Relaxed structures from a DFT study of a regular Si-Si bond near the interface of SiO2 on Si(001) under 1.5% biaxial tension

They can include metastable forms and reference structures, such as a clean host or a free molecule. Learned potentials proposed many of the starting structures, and made any amorphous part.

A periodic cell (H6O69Si133), relaxed in r2SCAN:
208
Lattice="11.0519 0 0 0 11.0519 0 0.5807 0.1501 29.684" pbc="T T T"
O 2.852 8.305 0.153
O 8.45 2.726 0.256
Si 1.691 7.207 0.607
Si 3.977 9.438 0.617
Si 1.304 1.274 0.712
Si 4.449 4.179 0.652
Si 7.578 7.485 0.748
Si 9.286 9.233 0.706
Si 7.351 1.592 0.763
Si 9.566 3.803 0.843
Si 2.861 5.497 1.848
Si 8.439 5.582 1.943
Si 0.084 8.316 1.941
Si 5.663 8.315 1.905
Si 5.752 2.8 2.033
Si 2.859 11.054 1.957
Si 8.416 10.993 2.053
Si 0.05 2.636 2.156
Si 4.291 6.855 3.237
Si 4.289 1.378 3.287
Si 1.51 4.127 3.289
Si 9.858 6.865 3.333
Si 1.467 9.681 3.319
Si 7.078 4.201 3.365
Si 6.948 9.688 3.361
Si 9.775 1.257 3.473
Si 2.897 2.747 4.637
Si 2.886 8.252 4.595
Si 8.398 8.257 4.634
Si 8.414 2.745 4.704
Si 0.159 5.487 4.686
Si 5.633 5.515 4.675
Si 5.614 11.062 4.707
Si 0.134 10.979 4.767
Si 1.523 1.362 6.018
Si 7.017 1.375 6.044
Si 4.264 4.116 6.016
Si 9.823 4.101 6.031
Si 1.533 6.883 6.007
Si 7.031 6.88 6.006
Si 4.236 9.633 5.997
Si 9.771 9.599 6.044
Si 8.416 5.482 7.347
Si 5.63 8.248 7.338
Si 5.645 2.748 7.378
Si 11.191 2.716 7.378
Si 2.886 5.494 7.37
Si 11.169 8.227 7.367
Si 2.876 11.019 7.358
Si 8.4 11.009 7.371
Si 9.8 1.329 8.72
Si 4.261 1.354 8.694
Si 1.502 4.108 8.72
Si 7.05 4.112 8.722
Si 9.79 6.841 8.713
Si 4.277 6.863 8.721
Si 1.491 9.63 8.698
Si 7.005 9.608 8.691
Si 2.865 8.243 10.041
Si 8.378 8.208 10.038
Si 5.617 10.99 10.004
Si 8.417 2.708 10.07
Si 2.915 2.753 10.053
Si 5.683 5.494 10.074
Si 11.144 5.452 10.071
Si 11.175 10.992 10.066
Si 7 1.282 11.34
Si 1.54 1.355 11.36
Si 4.326 4.113 11.425
Si 1.496 6.831 11.379
Si 4.25 9.631 11.373
Si 9.757 9.574 11.362
Si 9.768 4.09 11.466
Si 7.037 6.852 11.48
Si 5.661 2.626 12.729
Si 11.245 2.724 12.723
Si 2.96 5.547 12.74
Si 11.073 8.132 12.699
Si 5.645 8.305 12.75
Si 8.358 10.945 12.679
Si 2.882 11.016 12.717
Si 8.355 5.423 12.893
Si 9.773 1.296 13.901
Si 1.353 9.635 13.871
Si 1.639 4.119 14.035
Si 4.283 1.282 14.133
Si 4.162 7.118 14.12
Si 7.005 9.632 14.141
Si 7.019 3.883 14.207
Si 9.793 6.782 14.225
Si 11.028 10.901 15.194
Si 2.715 8.525 15.326
Si 8.606 2.608 15.413
Si 3.239 2.98 15.406
Si 0.336 5.458 15.463
Si 8.292 8.158 15.496
Si 5.729 11.08 15.556
Si 5.291 4.14 15.843
O 1.068 0.808 15.97
Si 4.829 6.298 16.223
Si 10.385 3.666 16.601
Si 1.887 6.823 16.713
Si 9.557 9.745 16.652
Si 4.079 9.846 16.722
Si 7.538 1.072 16.863
O 2.515 2.657 16.887
Si 0.991 2.045 17.016
O 3.387 6.237 17.107
Si 6.855 7.264 17.199
O 8.537 10.885 17.244
O 5.741 3.527 17.298
H 3.244 10.826 17.473
O 10.282 9.059 17.947
H 9.977 4.021 17.977
O 1.105 7.192 18.099
O 7.326 1.84 18.308
Si 5.482 8.796 18.257
O 0.56 1.351 18.417
Si 6.688 3.312 18.577
O 7.793 4.503 18.731
O 9.646 6.58 18.718
Si 10.788 7.748 18.755
Si 8.086 6.105 18.943
O 6.078 10.1 19.062
O 4.874 7.786 19.411
O 5.796 3.286 19.911
Si 11.184 1.285 19.97
O 11.165 8.26 20.245
O 9.573 1.209 20.257
O 4.806 0.889 20.536
O 7.827 6.422 20.524
O 0.707 2.646 20.606
Si 5.79 10.665 20.553
O 0.728 10.928 20.551
O 3.309 3.02 20.732
Si 4.804 2.468 20.891
Si 4.7 7.914 21.017
O 7.209 11.152 21.138
O 1.729 5.082 21.152
Si 11.085 9.591 21.171
O 3.178 7.454 21.342
Si 8.784 0.308 21.367
Si 1.879 3.453 21.364
O 5.07 9.461 21.397
O 9.507 9.908 21.401
O 5.679 6.93 21.845
Si 7.148 6.272 21.988
Si 2.447 6.207 22.081
O 5.364 2.68 22.394
O 7.091 4.708 22.434
O 0.757 9.282 22.576
O 8.94 1.025 22.802
O 1.698 2.991 22.896
O 3.596 5.369 22.861
O 7.936 7.095 23.141
O 1.413 6.802 23.166
Si 6.321 3.586 23.327
H 2.141 3.463 23.609
Si 0.722 8.152 23.727
O 7.311 2.591 24.137
O 10.262 7.795 24.105
Si 8.238 1.258 24.23
O 5.414 4.379 24.413
Si 4.034 5.211 24.398
Si 8.783 7.342 24.498
O 7.365 10.979 24.64
O 1.473 8.697 25.036
O 2.816 4.348 25.054
O 4.208 6.669 25.058
O 9.456 1.531 25.263
O 8.857 5.931 25.312
O 8.158 8.544 25.408
O 5.629 8.924 25.435
Si 7.05 9.715 25.63
H 2.951 10.692 25.55
O 0.808 2.763 25.863
Si 4.718 7.764 26.141
Si 2.278 9.539 26.158
Si 2.087 3.646 26.321
Si 10.369 2.29 26.355
O 9.579 3.673 26.726
Si 9.138 5.244 26.754
O 3.417 8.519 26.764
O 3.203 2.705 27.012
O 5.417 4.199 27.133
O 7.023 10.374 27.118
O 5.575 6.9 27.234
O 1.651 4.843 27.302
O 1.231 10.099 27.272
O 10.617 1.181 27.53
O 5.432 1.478 27.462
O 10.347 6.092 27.46
O 7.752 5.359 27.58
Si 4.652 2.876 27.708
Si 6.161 5.491 27.809
Si 6.234 0.253 28.183
Si 11.264 10.911 28.243
Si 0.607 5.585 28.28
O 10.138 9.878 28.817
O 1.429 6.788 28.986
H 7.868 7.392 28.999
O 5.194 10.347 28.986
O 7.318 0.955 29.151
O 4.466 3.186 29.289
O 11.117 4.486 29.327
H 2.43 2.321 29.374
O 5.874 5.412 29.41
O 0.979 0.317 29.588

A periodic cell (H6O69Si133, charge +2), relaxed in HSE06:
208
Lattice="11.0519 0 0 0 11.0519 0 0.5807 0.1501 29.684" pbc="T T T"
O 2.857 8.306 0.19
O 8.439 2.741 0.292
Si 1.698 7.206 0.625
Si 3.983 9.438 0.641
Si 1.314 1.271 0.718
Si 4.464 4.185 0.654
Si 9.299 9.244 0.735
Si 7.351 1.597 0.781
Si 7.589 7.496 0.782
Si 9.561 3.811 0.867
Si 2.876 5.505 1.86
Si 5.669 8.324 1.927
Si 8.442 5.593 1.97
Si 0.092 8.322 1.961
Si 2.859 11.057 1.975
Si 5.751 2.81 2.051
Si 8.42 11.005 2.072
Si 0.051 2.634 2.16
Si 4.294 6.869 3.249
Si 4.282 1.393 3.299
Si 1.508 4.136 3.287
Si 9.858 6.883 3.35
Si 1.468 9.695 3.336
Si 7.074 4.223 3.38
Si 6.947 9.705 3.371
Si 9.774 1.275 3.487
Si 2.888 2.766 4.643
Si 2.892 8.267 4.601
Si 8.397 8.282 4.639
Si 5.612 0.03 4.711
Si 8.413 2.77 4.708
Si 0.162 5.501 4.686
Si 5.634 5.543 4.689
Si 0.134 11.002 4.776
Si 1.514 1.388 6.031
Si 7.011 1.403 6.037
Si 4.255 4.143 6.008
Si 9.818 4.13 6.031
Si 1.534 6.901 6
Si 7.027 6.92 6.019
Si 9.764 9.63 6.044
Si 4.235 9.656 5.999
Si 8.413 5.516 7.343
Si 11.17 8.254 7.343
Si 5.629 2.774 7.358
Si 11.179 2.752 7.385
Si 2.888 5.522 7.363
Si 5.633 8.299 7.356
Si 2.872 11.036 7.356
Si 8.395 11.05 7.363
Si 4.255 1.378 8.678
Si 9.776 1.371 8.721
Si 1.506 4.141 8.714
Si 7.021 4.145 8.69
Si 4.269 6.902 8.712
Si 9.795 6.886 8.689
Si 1.48 9.648 8.688
Si 7.007 9.682 8.708
Si 2.902 2.754 10.033
Si 8.37 2.76 10.05
Si 5.666 5.524 10.047
Si 11.163 5.514 10.043
Si 2.86 8.275 10.041
Si 8.398 8.267 10.008
Si 11.16 11.018 10.039
Si 5.618 11.078 10.035
Si 1.517 1.359 11.344
Si 6.964 1.402 11.415
Si 4.29 4.134 11.386
Si 9.747 4.162 11.37
Si 1.494 6.877 11.401
Si 7.04 6.906 11.396
Si 9.756 9.633 11.361
Si 4.245 9.682 11.355
Si 11.151 2.742 12.603
Si 2.926 5.498 12.724
Si 11.112 8.233 12.712
Si 5.641 8.319 12.673
Si 2.872 11.036 12.728
Si 8.327 10.995 12.664
Si 5.616 2.804 12.83
Si 8.41 5.542 12.784
Si 9.736 1.355 13.874
Si 1.484 4.086 13.971
Si 4.28 6.974 14.03
Si 1.459 9.603 14
Si 6.984 9.647 14.083
Si 4.29 1.312 14.154
Si 7.064 4.173 14.189
Si 9.798 6.892 14.174
Si 11.098 11.036 15.195
Si 2.506 2.383 15.28
Si 8.53 2.712 15.365
Si 11.258 5.447 15.405
Si 5.82 5.836 15.436
Si 2.85 8.291 15.368
Si 8.404 8.347 15.47
Si 5.676 11.023 15.514
O 1.159 1.23 15.783
Si 7.371 1.187 16.716
Si 10.22 3.765 16.659
Si 1.742 6.691 16.703
Si 4.08 9.743 16.718
Si 9.555 9.988 16.735
O 2.409 2.811 16.912
Si 4.377 5.053 17.034
Si 7.008 7.259 17.081
Si 0.86 2.238 17.167
O 8.476 11.127 17.234
O 2.964 5.709 17.33
H 3.156 10.686 17.414
O 6.803 2.11 17.942
H 9.805 4.166 18.012
O 0.977 7.335 17.973
O 10.135 9.188 18.032
O 5.05 4.116 18.105
Si 5.47 8.673 18.213
O 0.486 1.242 18.357
Si 6.436 3.461 18.737
O 7.625 4.562 18.674
O 9.625 6.628 18.736
Si 10.713 7.846 18.76
Si 8.077 6.128 18.961
O 6.081 9.968 19.012
O 4.911 7.62 19.343
Si 11.213 1.227 19.975
O 6.017 3.091 20.216
O 11.175 8.288 20.232
O 9.615 1.182 20.284
O 0.835 2.595 20.468
O 7.837 6.348 20.545
Si 5.838 10.529 20.528
O 0.791 10.899 20.542
O 4.862 0.758 20.612
O 3.418 2.924 20.786
Si 4.717 7.774 20.968
O 7.283 11.002 21.032
Si 4.875 2.313 21.071
O 1.796 4.99 21.118
Si 11.152 9.582 21.217
Si 1.958 3.373 21.347
O 3.188 7.35 21.267
O 5.118 9.31 21.329
Si 8.809 0.279 21.4
O 9.596 9.925 21.497
O 5.675 6.789 21.795
Si 7.149 6.172 22.022
Si 2.458 6.136 22.069
O 7.075 4.615 22.471
O 5.355 2.531 22.587
O 0.858 9.242 22.582
O 8.835 1.061 22.791
O 1.685 2.89 22.85
O 3.594 5.33 22.881
O 1.396 6.749 23.105
O 7.904 7.03 23.155
Si 6.319 3.531 23.434
H 2.067 3.348 23.605
Si 0.729 8.091 23.719
O 10.241 7.782 24.002
Si 8.239 1.244 24.281
O 7.327 2.589 24.266
Si 4.016 5.193 24.428
O 5.402 4.375 24.456
Si 8.79 7.317 24.49
O 7.386 10.957 24.672
O 2.792 4.33 25.061
O 4.198 6.659 25.058
O 1.443 8.581 25.061
O 9.51 1.499 25.242
O 8.907 5.92 25.309
O 8.173 8.524 25.392
O 5.647 8.895 25.455
H 2.882 10.626 25.473
Si 7.063 9.688 25.657
O 0.826 2.745 25.884
Si 2.249 9.485 26.144
Si 4.717 7.744 26.15
Si 2.098 3.63 26.349
Si 10.386 2.27 26.36
O 9.584 3.65 26.715
Si 9.161 5.225 26.754
O 3.417 8.507 26.756
O 3.229 2.7 27.023
O 7.029 10.351 27.141
O 5.455 4.17 27.152
O 5.566 6.868 27.235
O 1.667 4.814 27.342
O 1.211 10.065 27.254
O 10.618 1.16 27.532
O 5.442 1.459 27.491
O 10.371 6.065 27.461
O 7.771 5.368 27.566
Si 4.674 2.863 27.728
Si 6.181 5.474 27.813
Si 6.248 0.238 28.207
Si 11.277 10.895 28.241
Si 0.62 5.573 28.302
O 10.157 9.88 28.853
O 1.439 6.775 29.013
H 7.883 7.393 29.036
O 5.212 10.339 29.02
O 7.324 0.946 29.18
O 4.477 3.19 29.304
H 2.465 2.343 29.419
O 11.112 4.499 29.36
O 5.9 5.403 29.415
O 1.025 0.318 29.56

A periodic cell (H6O69Si133, charge +2), relaxed in HSE06:
208
Lattice="11.0519 0 0 0 11.0519 0 0.5807 0.1501 29.684" pbc="T T T"
O 2.855 8.31 0.184
O 8.435 2.742 0.294
Si 1.695 7.211 0.624
Si 3.983 9.441 0.631
Si 1.309 1.279 0.718
Si 4.47 4.19 0.655
Si 9.298 9.246 0.736
Si 7.35 1.595 0.783
Si 7.587 7.497 0.784
Si 9.553 3.813 0.873
Si 2.875 5.508 1.856
Si 5.665 8.325 1.925
Si 8.435 5.594 1.976
Si 0.09 8.324 1.963
Si 2.856 11.058 1.968
Si 5.751 2.81 2.053
Si 8.42 11.005 2.075
Si 0.046 2.637 2.164
Si 4.278 1.393 3.296
Si 1.505 4.138 3.286
Si 4.29 6.869 3.25
Si 1.467 9.697 3.337
Si 7.069 4.221 3.386
Si 9.854 6.884 3.351
Si 6.943 9.704 3.371
Si 9.771 1.276 3.492
Si 2.883 2.765 4.64
Si 2.887 8.266 4.603
Si 8.392 8.28 4.64
Si 5.606 0.029 4.71
Si 8.408 2.768 4.714
Si 0.157 5.501 4.685
Si 5.626 5.54 4.693
Si 0.132 11.002 4.78
Si 1.514 1.391 6.034
Si 7.004 1.398 6.039
Si 4.246 4.137 6.013
Si 9.814 4.131 6.034
Si 1.526 6.899 6.002
Si 7.02 6.917 6.019
Si 9.758 9.627 6.045
Si 4.231 9.654 6.001
Si 8.404 5.514 7.344
Si 11.16 8.249 7.347
Si 5.62 2.764 7.362
Si 11.176 2.753 7.387
Si 2.876 5.517 7.366
Si 5.628 8.295 7.358
Si 2.87 11.034 7.359
Si 8.387 11.044 7.365
Si 4.256 1.364 8.693
Si 9.773 1.369 8.715
Si 1.494 4.141 8.728
Si 7.012 4.139 8.687
Si 4.258 6.897 8.709
Si 9.78 6.885 8.696
Si 1.473 9.648 8.683
Si 7.003 9.671 8.715
Si 2.897 2.746 10.037
Si 8.365 2.752 10.04
Si 5.655 5.519 10.042
Si 2.848 8.273 10.034
Si 8.387 8.261 10.027
Si 11.149 11.012 10.034
Si 11.14 5.517 10.056
Si 5.62 11.055 10.056
Si 1.507 1.346 11.34
Si 6.986 1.385 11.415
Si 4.286 4.129 11.382
Si 9.714 4.16 11.376
Si 1.469 6.899 11.399
Si 7.019 6.894 11.405
Si 4.241 9.647 11.369
Si 9.75 9.637 11.372
Si 11.128 2.733 12.584
Si 2.91 5.519 12.688
Si 5.619 8.274 12.712
Si 11.098 8.257 12.74
Si 2.861 11.012 12.72
Si 8.343 10.991 12.703
Si 5.647 2.797 12.803
Si 8.365 5.526 12.805
Si 9.764 1.365 13.922
Si 1.446 4.123 13.904
Si 4.328 1.286 14.087
Si 4.255 6.907 14.07
Si 1.471 9.608 14.05
Si 6.971 9.628 14.089
Si 7.014 4.166 14.231
Si 9.75 6.904 14.163
Si 2.566 2.433 15.11
Si 11.145 11.075 15.265
Si 8.528 2.712 15.395
Si 11.234 5.481 15.368
Si 2.842 8.251 15.402
Si 5.559 5.589 15.547
Si 8.329 8.294 15.497
Si 5.66 11.008 15.512
O 1.302 1.354 15.834
Si 7.349 1.176 16.723
Si 10.233 3.82 16.661
Si 1.701 6.66 16.734
Si 4.059 9.736 16.725
O 2.658 3.05 16.774
Si 9.513 9.962 16.751
Si 3.895 4.488 16.985
Si 6.859 7.149 17.052
Si 0.975 2.386 17.165
O 8.452 11.115 17.235
O 2.806 5.603 17.392
H 3.12 10.691 17.386
O 6.754 2.061 17.955
H 9.855 4.197 18.036
O 0.892 7.315 17.967
O 4.878 3.924 18.11
O 10.083 9.186 18.059
Si 5.43 8.644 18.222
O 0.684 1.402 18.384
O 7.507 4.536 18.604
Si 6.327 3.422 18.713
O 9.53 6.621 18.709
Si 10.635 7.82 18.765
Si 7.977 6.096 18.923
O 6.075 9.94 19
O 4.87 7.629 19.378
Si 11.267 1.25 19.98
O 9.656 1.191 20.224
O 6.001 3.092 20.23
O 11.118 8.257 20.233
O 7.777 6.291 20.517
Si 5.852 10.529 20.509
O 0.802 10.874 20.472
O 4.863 0.75 20.605
O 0.826 2.592 20.591
O 3.409 2.907 20.817
Si 4.716 7.791 21
O 7.304 11.034 20.966
Si 4.873 2.3 21.086
O 1.808 4.994 21.154
Si 11.146 9.577 21.184
O 3.187 7.379 21.319
O 5.154 9.322 21.348
Si 8.824 0.313 21.351
Si 1.974 3.383 21.421
O 9.606 9.96 21.481
O 5.667 6.798 21.826
Si 7.136 6.156 22.016
Si 2.464 6.15 22.101
O 7.06 4.605 22.482
O 0.862 9.244 22.547
O 5.355 2.509 22.604
O 8.829 1.098 22.744
O 1.734 2.918 22.931
O 3.599 5.334 22.905
O 1.394 6.756 23.133
O 7.93 7.015 23.124
Si 6.315 3.518 23.444
H 2.119 3.395 23.675
Si 0.73 8.116 23.709
O 10.242 7.813 23.997
Si 8.256 1.248 24.251
O 7.333 2.583 24.272
Si 4.028 5.196 24.449
O 5.402 4.36 24.471
Si 8.795 7.318 24.469
O 7.415 10.951 24.644
O 1.448 8.631 25.04
O 2.801 4.345 25.089
O 4.216 6.664 25.069
O 9.536 1.501 25.202
O 8.921 5.923 25.292
O 8.162 8.514 25.375
O 5.646 8.912 25.456
H 2.899 10.656 25.496
Si 7.071 9.694 25.64
O 0.832 2.75 25.896
Si 2.254 9.508 26.143
Si 4.723 7.759 26.156
Si 10.386 2.27 26.343
Si 2.102 3.631 26.369
O 9.577 3.647 26.695
Si 9.162 5.225 26.738
O 3.414 8.516 26.751
O 3.233 2.696 27.035
O 7.04 10.367 27.122
O 5.447 4.185 27.156
O 5.569 6.886 27.247
O 1.21 10.073 27.254
O 1.672 4.811 27.366
O 10.6 1.156 27.516
O 5.453 1.469 27.491
O 7.77 5.374 27.547
O 10.373 6.059 27.452
Si 4.68 2.869 27.732
Si 6.184 5.486 27.813
Si 6.255 0.241 28.199
Si 11.269 10.902 28.235
Si 0.614 5.576 28.307
O 10.156 9.883 28.854
O 1.428 6.783 29.016
H 7.886 7.39 29.037
O 5.22 10.336 29.007
O 7.329 0.94 29.182
O 4.486 3.192 29.308
H 2.468 2.357 29.43
O 11.1 4.508 29.368
O 5.911 5.406 29.418
O 1.015 0.339 29.551

A periodic cell (H6O69Si133, charge +1, net moment 1 μB), relaxed in HSE06:
208
Lattice="11.0519 0 0 0 11.0519 0 0.5807 0.1501 29.684" pbc="T T T"
O 2.862 8.31 0.194
O 8.45 2.74 0.299
Si 4.471 4.183 0.641
Si 1.702 7.207 0.616
Si 3.988 9.442 0.641
Si 1.319 1.267 0.706
Si 9.304 9.246 0.726
Si 7.358 1.596 0.774
Si 7.596 7.495 0.778
Si 9.571 3.814 0.865
Si 2.887 5.506 1.863
Si 5.68 8.325 1.933
Si 2.864 0.009 1.982
Si 8.448 5.596 1.98
Si 0.098 8.326 1.966
Si 5.757 2.811 2.054
Si 8.431 11.004 2.078
Si 0.071 2.636 2.161
Si 4.303 6.872 3.248
Si 4.293 1.395 3.301
Si 1.521 4.14 3.29
Si 1.476 9.696 3.335
Si 7.08 4.222 3.379
Si 9.869 6.886 3.353
Si 6.958 9.707 3.376
Si 9.784 1.282 3.48
Si 2.905 8.271 4.615
Si 5.626 0.036 4.724
Si 2.905 2.772 4.658
Si 8.424 2.772 4.72
Si 0.177 5.505 4.698
Si 5.648 5.55 4.701
Si 8.412 8.286 4.656
Si 0.145 11.004 4.786
Si 1.525 1.393 6.031
Si 7.024 1.408 6.049
Si 9.831 4.135 6.036
Si 4.274 4.154 6.02
Si 1.547 6.906 6.011
Si 7.039 6.926 6.028
Si 4.247 9.664 6.007
Si 9.776 9.637 6.057
Si 0.144 2.754 7.398
Si 5.653 2.784 7.385
Si 2.908 5.531 7.387
Si 8.43 5.52 7.359
Si 5.647 8.307 7.373
Si 11.191 8.261 7.368
Si 2.886 11.046 7.372
Si 8.411 11.058 7.388
Si 4.262 1.397 8.691
Si 9.796 1.382 8.739
Si 1.525 4.141 8.721
Si 7.047 4.157 8.716
Si 4.282 6.923 8.733
Si 9.81 6.888 8.702
Si 1.494 9.668 8.705
Si 7.013 9.693 8.723
Si 8.412 8.273 10.019
Si 2.916 2.764 10.068
Si 8.411 2.773 10.088
Si 5.681 5.536 10.07
Si 11.188 5.507 10.057
Si 2.88 8.308 10.072
Si 11.182 11.036 10.072
Si 5.625 11.095 10.056
Si 1.536 1.372 11.391
Si 6.973 1.425 11.42
Si 4.305 4.153 11.409
Si 9.809 4.156 11.421
Si 1.514 6.882 11.393
Si 7.058 6.92 11.41
Si 9.767 9.638 11.367
Si 4.24 9.737 11.4
Si 11.22 2.748 12.709
Si 2.944 5.537 12.743
Si 11.124 8.217 12.702
Si 5.648 8.345 12.673
Si 8.334 11.007 12.661
Si 8.438 5.539 12.789
Si 2.884 11.089 12.821
Si 5.642 2.82 12.85
Si 9.737 1.339 13.891
Si 4.323 7 14.043
Si 1.445 9.584 13.992
Si 1.572 4.125 14.053
Si 6.975 9.674 14.082
Si 4.257 1.442 14.231
Si 7.061 4.227 14.193
Si 9.8 6.898 14.177
Si 11.02 10.921 15.213
Si 8.512 2.717 15.344
Si 11.263 5.463 15.412
Si 2.849 8.291 15.368
Si 5.818 5.848 15.481
Si 8.356 8.318 15.457
Si 5.663 11.07 15.498
Si 3.068 3.037 15.582
O 1.024 0.895 15.928
Si 10.262 3.695 16.587
Si 7.381 1.174 16.72
Si 4.246 4.713 16.689
Si 1.796 6.648 16.718
Si 4.088 9.758 16.699
Si 9.5 9.908 16.7
O 2.33 2.641 17.037
Si 0.816 2.042 17.051
Si 6.998 7.235 17.055
O 3.029 5.69 17.234
O 8.455 11.078 17.216
H 3.182 10.687 17.43
O 5.08 4.066 17.927
H 9.843 4.09 17.946
O 6.852 2.071 17.976
O 1.016 7.29 17.994
O 10.114 9.11 17.992
Si 5.481 8.665 18.185
O 11.373 1.27 18.377
Si 6.394 3.471 18.652
O 7.626 4.541 18.658
O 9.645 6.564 18.732
Si 10.721 7.792 18.731
Si 8.078 6.1 18.916
O 6.087 9.956 19.015
O 4.9 7.639 19.331
Si 11.12 1.24 19.969
O 5.933 3.15 20.148
O 11.15 8.27 20.212
O 9.527 1.179 20.315
O 0.745 2.584 20.526
O 7.819 6.354 20.508
Si 5.794 10.534 20.509
O 0.712 10.907 20.537
O 4.833 0.776 20.56
O 3.351 2.909 20.79
Si 4.693 7.787 20.939
Si 4.834 2.335 21.004
O 1.749 4.984 21.133
O 7.214 10.995 21.101
Si 11.097 9.571 21.176
Si 1.896 3.36 21.349
O 3.169 7.341 21.252
O 5.049 9.331 21.32
Si 8.755 0.245 21.407
O 9.534 9.882 21.473
O 5.663 6.824 21.792
Si 2.438 6.133 22.048
Si 7.133 6.185 21.972
O 7.056 4.631 22.447
O 5.337 2.541 22.528
O 0.806 9.243 22.554
O 8.844 0.996 22.821
O 1.649 2.907 22.874
O 3.579 5.332 22.868
O 1.398 6.757 23.111
O 7.901 7.022 23.13
Si 6.298 3.53 23.377
H 2.081 3.376 23.592
Si 0.714 8.101 23.69
O 10.237 7.773 24.021
O 7.308 2.586 24.222
Si 8.216 1.244 24.275
O 5.389 4.354 24.434
Si 4.015 5.188 24.401
Si 8.774 7.313 24.461
O 7.352 10.972 24.704
O 1.431 8.614 25.032
O 2.794 4.339 25.065
O 4.204 6.647 25.054
O 9.471 1.514 25.263
O 8.889 5.923 25.304
O 8.15 8.517 25.374
O 5.626 8.901 25.469
H 2.899 10.633 25.485
Si 7.049 9.683 25.654
O 0.819 2.746 25.892
Si 4.702 7.737 26.141
Si 2.243 9.487 26.123
Si 2.097 3.631 26.338
Si 10.373 2.277 26.356
O 9.586 3.663 26.728
Si 9.157 5.237 26.743
O 3.394 8.491 26.747
O 3.229 2.7 27.021
O 5.464 4.168 27.149
O 5.552 6.87 27.24
O 1.211 10.07 27.246
O 7.03 10.327 27.156
O 1.668 4.809 27.346
O 10.613 1.166 27.534
O 5.448 1.457 27.489
O 10.371 6.074 27.456
O 7.772 5.38 27.571
Si 4.677 2.862 27.715
Si 6.181 5.479 27.803
Si 6.253 0.235 28.201
Si 11.278 10.9 28.228
Si 0.619 5.578 28.29
O 10.16 9.882 28.848
O 1.443 6.777 29.008
H 7.887 7.388 29.034
O 5.213 10.351 29.027
O 7.331 0.947 29.176
O 4.482 3.188 29.296
H 2.474 2.333 29.404
O 11.111 4.513 29.361
O 5.903 5.404 29.41
O 1.023 0.317 29.556
